Relaxed structures: Imm2 Cu2SnTe3(010) on Pnma YCuS2(100)

6 cells of Cu2SnTe3(010) on 6 of YCuS2(100), with [001] along [010]; the film is strained by −2.4% and −4.5% in the plane and +3.1% along its normal. The learned potential PET-MAD placed the film on the substrate, for up to three pairs of terminations. DFT then relaxed up to 6 Å on each side of the interface, with the rest of the substrate held and the rest of the film rigid, and the same atoms of each slab alone.

The interface (60 Cu, 72 S, 12 Sn, 36 Te and 36 Y atoms), relaxed in r2SCAN+rVV10:
216
Lattice="11.7902 0 0 0 12.4583 0 0 0 46.08" pbc="T T F"
S 2.951 4.713 6.723
S 6.881 4.713 6.723
S 10.811 4.713 6.723
S 2.951 10.943 6.723
S 6.881 10.943 6.723
S 10.811 10.943 6.723
Y 0.985 6.043 7.778
Y 4.916 6.043 7.778
Y 8.846 6.043 7.778
Y 0.985 12.272 7.778
Y 4.916 12.272 7.778
Y 8.846 12.272 7.778
Cu 2.96 3.857 8.827
Cu 6.89 3.857 8.827
Cu 10.82 3.857 8.827
Cu 2.96 10.087 8.827
Cu 6.89 10.087 8.827
Cu 10.82 10.087 8.827
S 2.947 1.51 8.93
S 6.877 1.51 8.93
S 10.807 1.51 8.93
S 2.947 7.739 8.93
S 6.877 7.739 8.93
S 10.807 7.739 8.93
S 0.985 4.642 10.04
S 4.915 4.642 10.04
S 8.845 4.642 10.04
S 0.985 10.871 10.04
S 4.915 10.871 10.04
S 8.845 10.871 10.04
Cu 0.983 2.311 10.054
Cu 4.913 2.311 10.054
Cu 8.843 2.311 10.054
Cu 0.983 8.54 10.054
Cu 4.913 8.54 10.054
Cu 8.843 8.54 10.054
Y 2.949 6.207 11.263
Y 6.879 6.207 11.263
Y 10.809 6.207 11.263
Y 2.949 12.437 11.263
Y 6.879 12.437 11.263
Y 10.809 12.437 11.263
S 0.983 1.491 12.196
S 4.913 1.491 12.196
S 8.843 1.491 12.196
S 0.983 7.721 12.196
S 4.913 7.721 12.196
S 8.843 7.721 12.196
S 2.948 4.606 13.426
S 6.878 4.606 13.426
S 10.808 4.606 13.426
S 2.948 10.835 13.426
S 6.878 10.835 13.426
S 10.808 10.835 13.426
Y 0.983 3.086 14.367
Y 4.913 3.086 14.367
Y 8.843 3.086 14.367
Y 0.983 9.316 14.367
Y 4.913 9.316 14.367
Y 8.843 9.316 14.367
Cu 2.948 5.463 15.543
Cu 6.878 5.463 15.543
Cu 10.808 5.463 15.543
Cu 2.948 11.692 15.543
Cu 6.878 11.692 15.543
Cu 10.808 11.692 15.543
S 2.948 1.57 15.646
S 6.878 1.57 15.646
S 10.808 1.57 15.646
S 2.948 7.799 15.646
S 6.878 7.799 15.646
S 10.808 7.799 15.646
S 0.983 4.659 16.674
S 4.913 4.659 16.674
S 8.843 4.659 16.674
S 0.983 10.888 16.674
S 4.913 10.888 16.674
S 8.843 10.888 16.674
Cu 0.983 0.766 16.779
Cu 4.913 0.766 16.779
Cu 8.843 0.766 16.779
Cu 0.983 6.995 16.779
Cu 4.913 6.995 16.779
Cu 8.843 6.995 16.779
Y 2.948 3.143 17.954
Y 6.878 3.143 17.954
Y 10.808 3.143 17.954
Y 2.948 9.372 17.954
Y 6.878 9.372 17.954
Y 10.808 9.372 17.954
S 0.983 1.623 18.895
S 4.913 1.623 18.895
S 8.843 1.623 18.895
S 0.983 7.852 18.895
S 4.913 7.852 18.895
S 8.843 7.852 18.895
S 2.948 4.738 20.125
S 6.878 4.738 20.125
S 10.808 4.738 20.125
S 2.948 10.967 20.125
S 6.878 10.967 20.125
S 10.808 10.967 20.125
Y 0.999 0.016 21.045
Y 1.001 6.261 21.041
Y 4.91 0.015 21.093
Y 8.826 0.011 21.05
Y 4.913 6.266 21.086
Y 8.825 6.26 21.051
S 10.8 1.611 22.119
Cu 10.803 3.952 22.244
S 10.796 7.846 22.172
S 2.974 1.583 22.297
S 6.85 1.581 22.321
Cu 2.976 3.924 22.255
Cu 6.846 3.932 22.259
S 2.99 7.823 22.3
Cu 2.974 10.172 22.288
Cu 6.833 10.162 22.291
Cu 10.808 10.193 22.277
S 6.846 7.807 22.389
Cu 0.947 2.394 23.248
Cu 8.863 2.421 23.218
S 0.991 4.714 23.325
Cu 0.97 8.614 23.275
Cu 8.874 8.646 23.293
S 4.923 4.739 23.419
S 8.826 4.731 23.368
S 0.998 10.975 23.419
S 8.817 10.988 23.44
Cu 4.892 2.42 23.481
S 4.91 10.996 23.505
Cu 4.868 8.631 23.579
Y 10.827 0.223 24.412
Y 10.84 6.338 24.424
Y 6.894 0.234 24.692
Y 2.847 0.253 24.69
Y 2.892 6.302 24.653
Y 6.901 6.298 24.72
S 0.848 1.743 25.395
S 8.97 1.76 25.379
S 0.902 7.787 25.365
S 8.96 7.797 25.42
S 4.916 1.682 25.636
S 4.91 7.693 25.703
Te 2.604 4.635 27.303
Te 7.929 4.71 27.481
Cu 4.007 2.55 27.574
Cu 9.187 2.534 27.641
Cu 3.816 6.854 27.639
Cu 9.094 6.941 27.731
Te 2.666 0.394 27.948
Te 7.868 0.392 27.892
Te 7.631 8.987 27.935
Te 2.283 8.898 27.966
Cu 9.118 10.833 28.613
Cu 3.578 10.76 28.855
Sn 0.967 4.749 29.74
Te 10.758 2.652 29.751
Te 10.686 6.764 29.812
Sn 0.865 0.559 30.043
Te 4.917 2.658 30.045
Sn 6.796 4.743 30.059
Te 4.834 6.749 30.062
Sn 0.859 8.757 30.242
Te 10.838 10.897 30.335
Sn 6.706 0.515 30.366
Sn 6.719 8.798 30.453
Te 4.953 10.889 30.833
Cu 9.727 2.689 32.143
Cu 9.702 6.688 32.205
Cu 3.712 2.727 32.32
Te 2.111 4.678 32.372
Cu 3.688 6.633 32.352
Te 2.198 0.699 32.492
Te 8.202 4.681 32.465
Cu 9.478 10.943 32.491
Te 8.275 0.66 32.605
Te 2.274 8.714 32.607
Te 8.31 8.747 32.662
Cu 3.301 10.964 32.777
Te 5.216 2.613 34.406
Te 11.112 2.613 34.406
Te 5.216 6.766 34.406
Te 11.112 6.766 34.406
Te 5.216 10.919 34.406
Te 11.112 10.919 34.406
Cu 0.721 0.536 34.531
Cu 6.616 0.536 34.531
Cu 0.721 4.689 34.531
Cu 6.616 4.689 34.531
Cu 0.721 8.841 34.531
Cu 6.616 8.841 34.531
Te 1.959 0.537 36.75
Te 7.854 0.537 36.75
Te 1.959 4.69 36.75
Te 7.854 4.69 36.75
Te 1.959 8.843 36.75
Te 7.854 8.843 36.75
Sn 3.862 2.615 36.86
Sn 9.757 2.615 36.86
Sn 3.862 6.768 36.86
Sn 9.757 6.768 36.86
Sn 3.862 10.921 36.86
Sn 9.757 10.921 36.86
Cu 0.242 0.536 38.571
Cu 6.137 0.536 38.571
Cu 0.242 4.689 38.571
Cu 6.137 4.689 38.571
Cu 0.242 8.842 38.571
Cu 6.137 8.842 38.571
Te 4.994 2.614 39.366
Te 10.889 2.614 39.366
Te 4.994 6.767 39.366
Te 10.889 6.767 39.366
Te 4.994 10.92 39.366
Te 10.889 10.92 39.366

The strained slab of Imm2 Cu2SnTe3(010) alone (24 Cu, 12 Sn and 36 Te atoms), relaxed in r2SCAN+rVV10:
72
Lattice="11.7902 0 0 0 12.4583 0 0 0 25.6" pbc="T T F"
Te 2.064 0.543 6.923
Te 7.958 0.543 6.923
Te 2.064 4.696 6.923
Te 7.959 4.696 6.923
Te 2.064 8.849 6.923
Te 7.958 8.849 6.923
Cu 3.187 2.62 7.746
Cu 9.082 2.62 7.745
Cu 3.187 6.773 7.746
Cu 9.081 6.773 7.745
Cu 3.186 10.925 7.745
Cu 9.081 10.925 7.745
Sn 0.89 0.544 9.403
Sn 6.785 0.544 9.403
Sn 0.89 4.697 9.403
Sn 6.785 4.697 9.403
Sn 0.889 8.85 9.403
Sn 6.785 8.849 9.403
Te 4.887 2.62 9.567
Te 10.782 2.62 9.566
Te 4.887 6.773 9.567
Te 10.782 6.773 9.566
Te 4.887 10.926 9.567
Te 10.782 10.926 9.566
Te 2.244 0.544 11.833
Te 8.139 0.544 11.834
Cu 3.644 2.62 11.78
Cu 9.54 2.62 11.78
Te 2.244 4.697 11.833
Te 8.139 4.696 11.833
Cu 3.644 6.773 11.78
Cu 9.539 6.773 11.78
Te 2.244 8.849 11.833
Te 8.139 8.849 11.833
Cu 3.644 10.925 11.78
Cu 9.54 10.926 11.78
Te 5.22 2.62 13.753
Te 11.116 2.62 13.753
Te 5.22 6.773 13.753
Te 11.116 6.773 13.753
Te 5.22 10.926 13.753
Te 11.116 10.926 13.753
Cu 0.725 0.543 13.878
Cu 6.62 0.543 13.878
Cu 0.725 4.696 13.878
Cu 6.62 4.696 13.878
Cu 0.725 8.848 13.878
Cu 6.62 8.848 13.878
Te 1.963 0.544 16.097
Te 7.858 0.544 16.097
Te 1.963 4.697 16.097
Te 7.858 4.697 16.097
Te 1.963 8.85 16.097
Te 7.858 8.85 16.097
Sn 3.866 2.622 16.206
Sn 9.761 2.622 16.206
Sn 3.866 6.775 16.206
Sn 9.761 6.775 16.206
Sn 3.866 10.928 16.206
Sn 9.761 10.928 16.206
Cu 0.246 0.543 17.917
Cu 6.141 0.543 17.917
Cu 0.246 4.696 17.917
Cu 6.141 4.696 17.917
Cu 0.246 8.848 17.917
Cu 6.141 8.848 17.917
Te 4.997 2.621 18.712
Te 10.893 2.621 18.712
Te 4.997 6.774 18.712
Te 10.893 6.774 18.712
Te 4.997 10.927 18.712
Te 10.893 10.927 18.712
